Relaxed point defects in Bi2S6O21 (P-1)

Each is one defect in a periodic cell, named by the atoms that it adds and removes. Nearby atoms may have rearranged, and its site needn't be the most stable one. Unless it was free, the lattice is the bulk crystal's, which may come from another functional.

One interstitial S atom (Bi8O84S25, charge +4), loosely relaxed in r2SCAN:
117
Lattice="5.8029 10.2214 0.0379 -7.4435 10.1913 -0.0002 5.287 -0.273 11.599" pbc="T T T"
O 0.977 7.211 0.234
O -0.052 17.327 0.339
O 1.064 1.696 0.655
O -2.577 4.051 0.67
O 0.026 11.998 0.677
S -1.394 3.305 0.854
S 4.666 8.572 0.863
S -1.804 8.506 0.99
O -0.185 4.316 1.194
O 3.255 9.368 1.169
O -2.036 7.12 1.346
O -3.26 9.26 1.274
O 4.482 7.243 1.414
S -2.613 13.714 1.372
O -1.26 14.528 1.416
O 5.694 9.358 1.506
O -3.707 14.618 1.464
O -0.854 9.196 1.834
O 4.394 12.467 1.862
O -2.552 12.582 2.24
O -5.021 10.216 2.522
O 1.594 10.377 2.526
O 1.236 5.593 2.647
S 2.749 9.546 2.701
O 0.438 15.696 2.656
S 0.276 4.531 2.765
S -3.859 9.418 2.769
S -0.596 14.746 2.947
O 0.842 3.267 3.153
O -4.188 8.06 3.187
O 2.414 8.214 3.189
Bi 6.048 11.124 3.169
Bi 3.495 6.116 3.312
O -0.124 13.44 3.3
Bi 2.706 16.219 3.293
O 3.838 10.162 3.43
O -0.939 4.88 3.457
Bi -0.565 11.016 3.477
O -2.84 10.05 3.569
O -1.703 15.238 3.719
O -1.676 7.548 4.215
O 5.074 7.679 4.221
O 2.452 13.872 4.238
O 3.356 3.806 4.361
O 2.293 1.674 4.897
O 1.404 11.775 4.935
O 6.388 9.548 4.984
O 4.953 12.154 5.036
O -0.37 9.381 5.076
O -0.221 17.451 5.126
O 0.399 7.071 5.165
S 5.942 8.201 5.229
O -1.765 12.03 5.193
S 2.708 2.97 5.338
S -0.877 8.031 5.308
S 1.868 13.096 5.303
O 2.626 6.273 5.463
O 1.895 16.465 5.485
O 1.718 3.694 6.127
O 0.92 13.836 6.116
S 1.664 7.061 6.207
S 0.915 17.176 6.285
O 2.049 8.418 6.416
S 4.403 11.991 6.361
O 3.067 12.897 6.398
O 3.851 2.736 6.526
S -2.344 11.93 6.522
O -1.429 7.848 6.619
O 5.444 7.969 6.587
O 3.983 10.637 6.681
O 1.323 18.446 6.805
O -2.836 10.622 6.877
O 0.23 16.327 7.234
O 1.146 6.354 7.363
O 5.17 12.604 7.416
O -1.495 12.509 7.542
O 5.287 5.014 8.018
O -0.256 9.803 8.047
O 1.484 11.507 8.006
O 4.414 15.252 8.032
O 6.525 10.167 8.058
Bi 0.84 4.179 8.242
S 1.085 10.178 8.277
Bi -0.026 14.254 8.285
O 3.695 6.793 8.39
Bi 4.556 8.912 8.377
Bi -2.586 8.802 8.642
O 2.638 16.807 8.571
O 7.787 12.144 8.715
S 4.199 5.5 8.848
O 1.99 9.235 8.829
S 3.302 15.549 8.915
S 7.466 10.778 8.972
O 2.337 14.484 9.044
O 3.134 4.559 9.051
O 8.54 9.944 9.399
O 6.149 7.69 9.51
O -0.785 7.636 9.598
O 7.268 5.624 10.054
O 0.565 5.697 10.077
O -1.872 10.787 10.095
O 4.124 11.288 10.193
O 4.804 5.742 10.3
O -0.72 12.923 10.27
O 5.735 13.121 10.302
O 6.528 10.786 10.446
O 3.903 15.742 10.367
S 6.26 6.584 10.473
S 5.269 16.752 10.565
O 1.605 10.934 10.679
S 5.942 1.707 10.916
S 5.481 11.848 10.876
O 2.543 18.496 11.027
O 4.388 2.522 11.085
O 3.623 8.505 11.186
S 2.804 11.183 11.39
O 2.753 12.947 11.503

One interstitial S atom (Bi8O84S25, charge +3, atomic moments summing to 0.7 μB), loosely relaxed in r2SCAN:
117
Lattice="5.8029 10.2214 0.0379 -7.4435 10.1913 -0.0002 5.287 -0.273 11.599" pbc="T T T"
O 0.892 7.194 0.236
O 0.052 17.321 0.322
O 0.944 1.735 0.668
O 0.053 11.94 0.669
S 4.738 8.565 0.874
O 3.109 14.324 0.946
S -1.503 3.344 1.005
S -1.803 8.468 1.01
O 3.319 9.367 1.175
O -0.281 4.358 1.285
O -3.259 9.218 1.317
S -2.568 13.702 1.302
O -2.023 7.088 1.391
O 4.521 7.223 1.384
O -1.212 14.528 1.37
O -3.662 14.611 1.391
O 5.747 9.318 1.587
O -0.845 9.176 1.83
O 4.335 12.5 2
O -2.514 12.592 2.203
O -4.997 10.215 2.545
O 1.624 10.35 2.514
O 1.231 5.599 2.667
S 2.784 9.525 2.694
O 0.453 15.709 2.652
S 0.267 4.547 2.826
S -3.838 9.415 2.806
S -0.571 14.737 2.901
O 0.837 3.273 3.165
O 2.447 8.186 3.162
Bi 6.073 11.107 3.215
O -0.076 13.435 3.243
Bi 3.518 6.087 3.26
O -4.162 8.072 3.268
Bi 2.724 16.214 3.343
Bi -0.537 11.032 3.437
O 3.852 10.138 3.454
O -0.905 4.903 3.588
O -2.809 10.066 3.578
O -1.697 15.188 3.672
O 5.074 7.629 4.16
O 2.453 13.878 4.24
O 3.328 3.737 4.309
O -1.597 7.567 4.27
O 2.241 1.622 4.863
O 6.398 9.476 4.944
O 1.382 11.79 4.915
O 4.927 12.202 5.012
O 0.537 7.156 5.149
O -0.289 9.435 5.066
O -1.747 12.078 5.141
O -0.256 17.358 5.109
S 5.933 8.129 5.194
S 2.675 2.921 5.297
S -0.765 8.077 5.323
S 1.846 13.11 5.297
O 2.674 6.167 5.43
O 1.904 16.434 5.486
O 1.689 3.642 6.09
O 0.888 13.852 6.091
S 1.76 6.964 6.222
S 4.371 11.988 6.329
S 0.925 17.178 6.275
O 3.021 12.883 6.402
O 3.809 2.681 6.472
O 5.402 7.927 6.534
O 2.255 8.267 6.543
S -2.335 11.937 6.464
O 3.949 10.624 6.575
O -1.264 7.896 6.656
O 1.32 18.481 6.682
O -2.78 10.603 6.788
O 1.149 6.229 7.304
O 0.29 16.352 7.269
O 5.125 12.565 7.407
O -1.538 12.542 7.5
O 5.267 4.991 8.012
S 1.06 10.586 8.009
O 4.45 15.231 8.033
O 6.366 10.118 8.088
O -0.276 10.018 8.207
Bi 0.859 4.075 8.266
Bi 4.271 8.869 8.254
Bi 0.012 14.195 8.325
O 3.595 6.686 8.421
O 1.16 12 8.402
O 2.773 16.912 8.512
Bi -2.317 8.939 8.625
O 7.761 12.032 8.632
O 2.095 9.777 8.674
S 4.171 5.415 8.858
S 7.413 10.668 8.909
S 3.345 15.628 8.887
O 3.136 4.424 9.04
O 2.335 14.612 9.052
O 8.49 9.804 9.247
O 5.988 7.675 9.516
O -0.632 7.647 9.586
O 0.612 5.638 10.062
O 7.233 5.664 10.05
O -2.103 10.909 10.124
O 4.18 11.173 10.188
O 4.759 5.652 10.303
O -0.944 13.043 10.316
O 5.747 13.039 10.287
O 3.95 15.816 10.352
S 6.193 6.59 10.464
O 6.602 10.736 10.471
S 5.352 16.744 10.546
O 1.591 10.835 10.829
S 5.511 11.755 10.861
S 5.769 1.796 10.957
O 2.661 18.545 11.049
O 4.196 2.585 11.209
O 3.577 8.455 11.204
S 2.836 11.089 11.431
O 2.816 12.911 11.462

O in place of one S atom (Bi8O85S23, charge +3, atomic moments summing to 0.9 μB), loosely relaxed in r2SCAN:
116
Lattice="5.8029 10.2214 0.0379 -7.4435 10.1913 -0.0002 5.287 -0.273 11.599" pbc="T T T"
O 0.837 7.206 0.363
O 0.056 17.317 0.393
O 0.969 1.705 0.629
O 0.158 11.805 0.652
O -0.842 4.034 0.813
S -2.003 8.463 0.829
S 4.72 8.445 0.928
O 1.681 4.65 0.96
O -3.409 9.277 1.148
O 3.319 9.24 1.219
S 3.663 13.401 1.165
S -2.462 13.567 1.176
O -2.214 7.132 1.372
O -1.064 14.489 1.442
O 1.653 5.732 1.46
O 4.549 7.116 1.487
O -0.976 9.216 1.533
O 5.742 9.226 1.637
O -3.49 14.48 1.639
O 2.706 14.29 1.81
O 4.082 12.318 2.036
O -2.329 12.42 2.068
O 0.044 4.144 2.222
O 1.606 10.217 2.542
O -5.067 10.28 2.516
O 0.056 5.293 2.665
S -3.929 9.431 2.667
S 2.737 9.372 2.735
O 0.409 15.754 2.817
S -0.532 14.656 2.921
O -4.29 8.09 3.128
Bi 5.876 10.92 3.15
Bi -0.688 11.027 3.06
O 2.429 8.028 3.171
O 0.054 13.403 3.306
O -2.831 9.99 3.425
Bi 2.586 16.271 3.356
Bi 3.789 5.95 3.474
O 3.814 9.971 3.521
O -1.676 15.02 3.765
O -1.468 7.403 4.249
O 3.112 3.751 4.252
O 5.133 7.568 4.256
O 2.655 14.068 4.478
O -0.272 9.41 4.838
O 2.161 1.64 4.916
O 6.335 9.513 4.922
O 1.667 11.883 4.924
O -1.797 12.034 4.975
O 4.897 12.121 5.069
O 0.644 7.166 5.22
O -0.213 17.467 5.248
S 2.612 2.928 5.34
S -0.682 8.085 5.254
S 5.928 8.166 5.312
S 2.017 13.17 5.421
O 2.809 6.291 5.614
O 1.928 16.542 5.565
O 1.696 3.665 6.19
O 0.993 13.85 6.201
S -2.286 11.973 6.328
O 3.86 2.751 6.383
S 1.798 7.005 6.382
S 4.434 11.99 6.431
S 0.969 17.251 6.399
O -1.213 8.015 6.592
O 5.383 8.06 6.628
O 3.163 12.958 6.575
O -2.752 10.663 6.744
O 2.178 8.325 6.79
O 3.947 10.656 6.753
O 1.377 18.553 6.818
O -1.437 12.6 7.306
O 1.178 6.184 7.391
O 5.307 12.518 7.438
O 0.345 16.418 7.388
O 5.34 5.011 8.084
O 4.526 15.144 8.118
O 6.434 10.044 8.227
O -0.222 10.089 8.223
Bi 0.905 3.926 8.433
Bi 0.09 14.12 8.354
O 3.686 6.727 8.488
Bi -2.361 9.048 8.497
Bi 4.204 9.142 8.537
O 1.187 12.029 8.525
O 2.913 16.913 8.467
O 7.841 11.988 8.586
S 4.209 5.444 8.87
S 3.405 15.624 8.903
S 7.498 10.645 9.01
S 0.849 10.693 8.987
O 3.215 4.437 9.117
O 2.35 14.659 9.08
O 8.637 9.804 9.224
O 1.997 9.86 9.178
O -0.603 7.685 9.686
O 6.036 7.755 9.725
O -2.133 10.849 10.125
O 4.489 10.86 10.121
O 0.636 5.656 10.163
O 7.258 5.691 10.229
O -0.943 12.965 10.233
O 5.732 12.933 10.307
O 4.825 5.7 10.382
O 3.978 15.847 10.391
S 6.166 6.576 10.534
O 6.901 10.76 10.523
O 0.301 10.854 10.503
S 5.353 16.76 10.6
S -1.12 11.635 10.802
S 5.532 11.593 10.828
O 3.365 8.241 11.01
O 2.665 18.412 11.115
O 8.543 12.757 11.443
O 2.857 13.036 11.392

One O vacancy (Bi16O167S48, charge +2), relaxed in r2SCAN:
231
Lattice="-2.1565 9.9183 11.5988 -0.5159 -10.4945 11.5611 12.426 10.2365 0.057" pbc="T T T"
S 4.851 3.367 1.121
O 6.251 4.293 1.31
O 3.791 4.268 1.548
O 12.319 9.304 1.542
O 2.406 0.076 2.434
O 7.889 5.485 2.582
S 9.351 9.492 2.669
S 6.853 4.496 2.772
Bi 0.153 0.906 3.032
O 9.02 8.146 3.126
O 0.79 3.219 3.158
Bi 3.566 5.898 3.275
Bi 10.119 6.054 3.282
O 10.434 10.082 3.43
O 5.761 4.959 3.607
O 11.615 7.597 4.215
O 5.032 7.572 4.32
O 3.329 3.729 4.375
O 0.52 -0.752 4.818
O 2.251 1.621 4.925
O 6.304 9.527 4.944
O 5.623 1.88 5.021
O 11.519 12.148 5.041
O 1.288 -3.062 5.107
S 0.045 -2.07 5.172
O 7.209 7.276 5.196
S 5.864 8.196 5.304
S 2.68 2.908 5.369
O 2.669 6.25 5.528
O 9.346 6.338 5.477
S 2.536 -3.219 6.202
O 1.721 3.638 6.181
O 8.369 3.706 6.166
S 1.714 7.015 6.288
S 8.373 7.051 6.292
S 5.166 1.756 6.383
S 11.024 12.037 6.387
O -0.493 -2.165 6.513
O 2.967 -1.903 6.529
O 3.844 2.664 6.522
O 9.757 12.993 6.503
O 5.407 8.061 6.663
O 2.109 8.316 6.707
O 8.825 8.359 6.721
O 10.52 10.689 6.678
O 4.752 0.419 6.756
O 1.95 -3.997 7.27
O 1.075 6.225 7.343
O 7.791 6.246 7.328
O -0.539 2.303 7.36
O 6.032 2.367 7.359
O -0.453 -5.207 8.026
O -1.315 5.029 7.998
O 5.296 4.965 8.041
O 7.265 -0.127 8.174
O 6.354 10.13 8.227
Bi 0.821 4.204 8.338
Bi 10.617 9.099 8.306
O 4.501 -3.512 8.388
O 0.516 -0.385 8.414
Bi 7.468 3.982 8.385
O 3.655 6.706 8.42
Bi 5.198 -1.233 8.488
O 8.626 1.837 8.53
O 10.321 6.752 8.456
Bi 4.274 9.039 8.588
O 7.837 12.012 8.559
S 4.186 5.432 8.855
S 10.864 5.482 8.88
S 9.992 15.685 8.902
S 8.307 0.496 8.974
O 3.139 4.445 9.015
S 7.435 10.7 9.005
O 9 14.655 9.067
O 2.624 -1.299 9.177
O 9.85 4.509 9.151
O 1.992 9.816 9.17
O 8.533 9.787 9.198
O 0.357 -2.53 9.509
O 6.867 -2.532 9.545
S 1.296 -0.922 9.515
O -0.629 7.711 9.613
O 6.002 7.691 9.592
O 5.292 0.679 9.98
O 10.835 11.11 9.957
O 1.533 -4.581 10.093
O 0.634 5.708 10.087
O 7.229 5.671 10.094
O 4.474 10.901 10.101
O 0.745 -7.44 10.192
O 6.495 2.774 10.232
O -0.309 2.904 10.266
O 4.765 5.647 10.319
O 5.692 12.998 10.255
O 11.509 5.802 10.37
O 10.601 15.872 10.364
S 0.497 -3.688 10.528
O 7.702 0.63 10.472
S -0.45 6.594 10.522
S 6.174 6.575 10.519
O 6.896 10.856 10.518
S 0.552 -8.765 10.747
S 6.278 1.427 10.738
O 1.025 -0.408 10.8
S -1.071 1.823 10.829
S 5.478 11.676 10.805
O 3.453 8.262 10.999
O 9.232 18.482 11.027
O 4.423 -1.947 11.108
O 10.184 8.352 11.067
O 3.555 2.752 11.321
O 10.198 2.776 11.325
O 9.788 12.916 11.269
O 2.706 12.974 11.345
O 7.007 -3.328 11.849
O 0.509 -3.253 11.863
O -0.463 6.861 11.904
O 6.149 6.89 11.892
O -0.654 1.372 12.113
O 0.47 -8.803 12.168
O 6.16 1.345 12.153
O 5.4 11.628 12.226
S 3.365 8.219 12.422
S 9.15 18.449 12.449
S 4.262 -2.046 12.515
S 10.024 8.234 12.475
O 9.38 -1.17 12.707
S 3.53 3.074 12.694
S 10.173 3.096 12.698
O 1.95 9.004 12.707
O 8.624 9.054 12.747
S 9.501 13.338 12.703
O 8.358 14.183 12.739
O -0.856 -6.207 12.832
O 2.854 -1.228 12.768
O -1.622 4.011 12.89
O 4.938 3.992 12.887
O 9.795 6.88 12.947
O 4.018 -3.397 12.993
O 3.19 6.884 12.96
O 8.962 17.113 12.991
O 2.474 3.986 13.104
O 9.107 3.994 13.111
O 4.369 9.002 13.122
O -1.402 -1.297 13.21
O 5.247 -1.328 13.305
O 3.687 1.965 13.63
O 10.343 1.985 13.629
O 2.863 12.169 13.644
O 9.518 12.228 13.608
O 1.088 -0.227 14.013
O 7.695 -0.167 14.05
O 0.769 -5.006 14.121
O 6.89 10.034 14.052
O 6.572 5.193 14.161
S 1.388 9.151 14.232
S -0.264 -5.997 14.3
S 2.231 -1.06 14.256
S 5.539 4.202 14.349
O -0.068 5.208 14.268
S 8.027 9.194 14.262
S -1.078 4.205 14.441
O 1.906 -2.389 14.72
Bi -1.166 0.482 14.731
Bi 5.374 0.612 14.686
O 1.074 7.815 14.682
O 7.715 7.855 14.703
Bi 4.566 10.816 14.675
O -0.572 2.912 14.807
O 6.073 2.924 14.77
Bi 2.263 5.64 14.839
Bi 8.837 5.642 14.827
O 5.228 13.136 14.788
O 3.268 -0.42 15.049
O 2.46 9.767 14.996
O 9.088 9.818 15.042
O 4.442 4.662 15.181
O 11.057 4.693 15.179
O 10.179 14.866 15.224
O 1.992 3.415 15.879
O 8.631 3.47 15.903
O 3.678 7.294 15.858
O 10.295 7.309 15.881
O 7.762 13.705 15.918
O -0.8 -1.029 16.469
O 0.967 1.296 16.5
O 7.637 1.342 16.541
O 4.986 9.213 16.484
O 6.753 11.578 16.547
O 4.337 1.597 16.611
O 10.131 11.799 16.645
O 0.004 -3.32 16.736
O 5.834 6.932 16.735
S -1.283 -2.359 16.827
S 4.552 7.879 16.837
S 1.38 2.604 16.901
S 8.022 2.657 16.929
S 7.158 12.886 16.944
O 1.301 5.921 16.995
O 7.988 6.005 17.059
O 0.404 3.339 17.695
O 7.063 3.387 17.733
S 7.03 6.735 17.864
S 3.847 1.482 17.964
O 2.554 2.432 18.044
S 9.632 11.729 17.998
O 8.371 12.702 18.074
O -1.765 -2.448 18.18
O 4.076 7.751 18.2
O 3.393 0.157 18.332
O 7.431 8.035 18.292
O 9.165 10.408 18.386
O -1.923 2.075 18.93
O 6.407 5.913 18.88
O 4.701 2.082 18.952
O 3.996 4.695 19.578
O -0.733 -0.406 19.773
Bi -0.393 3.646 19.873
Bi 6.155 3.739 19.912
O 0.702 1.51 20.08
O 8.929 6.458 20.056
Bi 9.547 8.832 20.166
S 2.887 5.131 20.407
S 0.352 0.18 20.539
O 1.867 4.128 20.579
O 7.294 9.584 20.79
O 5.935 5.373 21.657
O 9.804 10.613 21.711
O 3.472 5.346 21.875
O -0.2 0.345 22.057
S 4.872 6.269 22.077
